Relaxed crystal structures

Cu3O2(BO3) (P21/c), relaxed in r2SCAN+U+rVV10:
{"group": "P2_1/c", "cell": {"a": 3.202, "b": 9.248, "c": 11.883, "beta": 93.03}, "sites": [["Cu", "2a", 0, 0, 0], ["Cu", "2d", 0.5, 0, 0.5], ["Cu", "4e", 0.0809, 0.0203, 0.2772], ["Cu", "4e", 0.4266, 0.7298, 0.622], ["B", "4e", 0.3825, 0.7368, 0.3686], ["O", "4e", 0.0163, 0.5849, 0.6434], ["O", "4e", 0.1756, 0.1252, 0.4157], ["O", "4e", 0.3357, 0.672, 0.2656], ["O", "4e", 0.3594, 0.657, 0.4651], ["O", "4e", 0.47, 0.6166, 0.8707]]}

LiCuO2 (I41/amd), relaxed in r2SCAN+U+rVV10:
{"group": "I4_1/amd", "origin": 2, "cell": {"a": 5.429, "c": 9.72}, "sites": [["Li", "8c", 0, 0, 0], ["Cu", "8d", 0, 0, 0.5], ["O", "16h", 0, 0.4737, 0.224]]}

LiCuO2 (P-4m2), relaxed in r2SCAN+U+rVV10:
{"group": "P-4m2", "cell": {"a": 5.373, "c": 5.269}, "sites": [["Cu", "4j", 0.2506, 0, 0.2488], ["Li", "4k", 0.2467, 0.5, 0.1967], ["O", "4j", 0.231, 0, 0.7311], ["O", "4k", 0.2297, 0.5, 0.7933]]}

LiCuO2 (P-4m2), relaxed in r2SCAN+U:
{"group": "P-4m2", "cell": {"a": 5.372, "c": 5.422}, "sites": [["Cu", "4j", 0.2505, 0, 0.2471], ["Li", "4k", 0.2455, 0.5, 0.1907], ["O", "4j", 0.2306, 0, 0.7296], ["O", "4k", 0.2289, 0.5, 0.7988]]}

LiCuO2 (C2/m), relaxed in r2SCAN+U+rVV10:
{"group": "C2/m", "cell": {"a": 15.884, "b": 2.681, "c": 5.441, "beta": 101.51}, "sites": [["Cu", "2a", 0, 0, 0], ["Li", "2c", 0, 0, 0.5], ["Cu", "4i", 0.6642, 0, 0.838], ["Li", "4i", 0.6483, 0, 0.3292], ["O", "4i", 0.5183, 0, 0.2334], ["O", "4i", 0.1727, 0, 0.0717], ["O", "4i", 0.1474, 0, 0.6043]]}

LiCuO2 (P-1), no spin, relaxed in r2SCAN+U+rVV10:
{"group": "P-1", "cell": {"a": 8.048, "b": 5.358, "c": 5.443, "alpha": 90.01, "beta": 100.88, "gamma": 99.53}, "sites": [["Cu", "2i", -0.0015, 0.2495, 0.0008], ["Li", "2i", 0.0262, 0.256, 0.5121], ["Cu", "2i", 0.3317, 0.0825, 0.8331], ["Cu", "2i", 0.3312, 0.5827, 0.8327], ["Li", "2i", 0.3018, 0.0738, 0.3259], ["Li", "2i", 0.296, 0.5758, 0.3243], ["O", "2i", 0.0364, 0.0084, 0.2338], ["O", "2i", 0.0354, 0.5095, 0.2339], ["O", "2i", 0.3394, 0.3352, 0.0643], ["O", "2i", 0.3457, 0.8356, 0.0659], ["O", "2i", 0.2963, 0.3239, 0.5992], ["O", "2i", 0.3138, 0.8281, 0.6017]]}

LiCuO2 (P-1), relaxed in r2SCAN+U+rVV10:
{"group": "P-1", "cell": {"a": 8.65, "b": 5.233, "c": 6.15, "alpha": 119.61, "beta": 94.62, "gamma": 96.54}, "sites": [["Cu", "1b", 0, 0, 0.5], ["Cu", "1g", 0, 0.5, 0.5], ["Cu", "2i", 0.3311, 0.2688, 0.3295], ["Cu", "2i", 0.3376, 0.7711, 0.3313], ["Li", "2i", 0.0621, 0.2692, 0.0196], ["Li", "2i", 0.3937, 0.0486, 0.8452], ["Li", "2i", 0.2725, 0.5084, 0.8138], ["O", "2i", 0.3715, 0.8986, 0.1069], ["O", "2i", 0.2961, 0.374, 0.0887], ["O", "2i", 0.3037, 0.6455, 0.5547], ["O", "2i", 0.3638, 0.1667, 0.5711], ["O", "2i", -0.0244, 0.8785, 0.7277], ["O", "2i", 0.0405, 0.3968, 0.7419]]}

LiCuO2 (C2/m), relaxed in r2SCAN+U+rVV10:
{"group": "C2/m", "cell": {"a": 25.412, "b": 2.687, "c": 5.474, "beta": 94.95}, "sites": [["Cu", "2a", 0, 0, 0], ["Li", "2c", 0, 0, 0.5], ["Cu", "4i", 0.5973, 0, 0.294], ["Li", "4i", 0.5963, 0, 0.792], ["Cu", "4i", 0.1976, 0, 0.5924], ["Li", "4i", 0.1881, 0, 0.0876], ["O", "4i", 0.5132, 0, 0.7873], ["O", "4i", 0.1088, 0, 0.0776], ["O", "4i", 0.0843, 0, 0.5072], ["O", "4i", 0.7024, 0, 0.3668], ["O", "4i", 0.6876, 0, 0.8112]]}

LiCuO2 (C2/m), no spin, relaxed in r2SCAN+U+rVV10:
{"group": "C2/m", "cell": {"a": 25.414, "b": 2.687, "c": 5.474, "beta": 94.95}, "sites": [["Li", "2a", 0, 0, 0], ["Li", "4i", 0.188, 0, 0.5874], ["Li", "4i", 0.4037, 0, 0.7081], ["Cu", "2c", 0, 0, 0.5], ["Cu", "4i", 0.1976, 0, 0.0922], ["Cu", "4i", 0.4027, 0, 0.2061], ["O", "4i", 0.0843, 0, 0.0071], ["O", "4i", 0.1088, 0, 0.5775], ["O", "4i", 0.2976, 0, 0.1334], ["O", "4i", 0.3124, 0, 0.689], ["O", "4i", 0.4868, 0, 0.7127]]}
